Relaxed structures: Im-3m Mo(111) on Pnma BaSi2O5(100)

2 cells of Mo(111) on 1 of BaSi2O5(100), with [10-1] along [001]; the film is strained by +2.9% and −0.7% in the plane and −0.7% along its normal. The learned potential PET-MAD placed the film on the substrate, for up to three pairs of terminations. DFT then relaxed up to 6 Å on each side of the interface, with the rest of the substrate held and the rest of the film rigid, and the same atoms of each slab alone.

The interface (Ba6Mo26O30Si12), relaxed in r2SCAN+rVV10:
74
Lattice="4.5807 0 0 0 7.658 0 0 0 44.8" pbc="T T F"
Ba 3.262 1.917 6.983
O 1.184 0.407 7.329
O 1.185 3.424 7.332
O 0.204 5.745 8.304
Si 0.653 4.213 8.587
Si 0.653 7.277 8.585
O 3.881 0.405 9.114
O 3.877 3.428 9.113
O 1.588 4.273 9.938
O 1.592 7.214 9.934
Si 2.921 0.359 10.437
Si 2.919 3.472 10.437
O 2.478 1.915 10.717
O 3.498 4.107 11.757
O 3.498 7.38 11.757
Ba 0.996 5.743 12.328
Ba 3.584 1.914 13.503
O 1.083 0.278 14.073
O 1.083 3.551 14.073
O 2.148 5.743 15.095
Si 1.669 4.201 15.389
Si 1.669 7.286 15.389
O 2.99 0.453 15.885
O 2.99 3.376 15.885
O 0.7 4.282 16.705
O 0.7 7.205 16.705
Si 3.959 0.372 17.201
Si 3.959 3.457 17.201
O 4.438 1.914 17.495
O 3.373 4.107 18.517
O 3.373 7.38 18.517
Ba 1.294 5.743 19.087
Ba 3.287 1.914 20.262
O 0.954 0.34 20.794
O 1.477 3.631 20.884
O 0.291 5.694 21.933
Si 0.411 7.311 22.108
Si 0.951 4.223 22.248
O 3.512 0.205 22.531
O 4.308 3.296 22.811
O 2.052 4.461 23.467
O 1.203 7.545 23.499
Si 2.665 0.447 23.917
Si 3.22 3.421 24.035
O 2.446 2.02 24.09
O 3.073 7.344 25.254
O 3.902 3.82 25.406
Ba 0.68 5.966 25.527
Mo 0.087 3.389 27.46
Mo 2.724 7.518 27.493
Mo 0.328 0.992 28.307
Mo 2.592 4.858 28.291
Mo 2.546 2.33 29.053
Mo 0.354 6.104 29.065
Mo 0.301 3.547 30.02
Mo 2.629 7.396 30.031
Mo 0.327 0.998 30.911
Mo 2.612 4.825 30.882
Mo 2.609 2.289 31.794
Mo 0.328 6.114 31.782
Mo 0.324 3.554 32.676
Mo 2.614 7.383 32.676
Mo 0.325 1.002 33.626
Mo 2.615 4.831 33.626
Mo 2.616 2.285 34.517
Mo 0.325 6.114 34.517
Mo 0.326 3.555 35.401
Mo 2.616 7.384 35.401
Mo 0.324 1.003 36.394
Mo 2.614 4.832 36.394
Mo 2.613 2.291 37.095
Mo 0.323 6.12 37.095
Mo 0.325 3.569 37.815
Mo 2.615 7.398 37.815

The strained slab of Im-3m Mo(111) alone (Mo26), relaxed in r2SCAN+rVV10:
26
Lattice="4.5807 0 0 0 7.658 0 0 0 24" pbc="T T F"
Mo 0.389 3.556 6.865
Mo 2.679 7.385 6.865
Mo 0.389 1.006 7.586
Mo 2.679 4.835 7.586
Mo 2.679 2.311 8.294
Mo 0.388 6.14 8.294
Mo 0.389 3.557 9.296
Mo 2.679 7.386 9.296
Mo 0.388 0.997 10.171
Mo 2.679 4.826 10.171
Mo 2.679 2.285 11.09
Mo 0.389 6.114 11.09
Mo 0.388 3.552 11.987
Mo 2.678 7.381 11.987
Mo 0.389 1 12.938
Mo 2.679 4.829 12.938
Mo 2.68 2.283 13.829
Mo 0.389 6.112 13.829
Mo 0.39 3.553 14.713
Mo 2.68 7.382 14.713
Mo 0.388 1.001 15.705
Mo 2.678 4.83 15.705
Mo 2.678 2.289 16.407
Mo 0.387 6.118 16.407
Mo 0.389 3.567 17.127
Mo 2.68 7.396 17.127
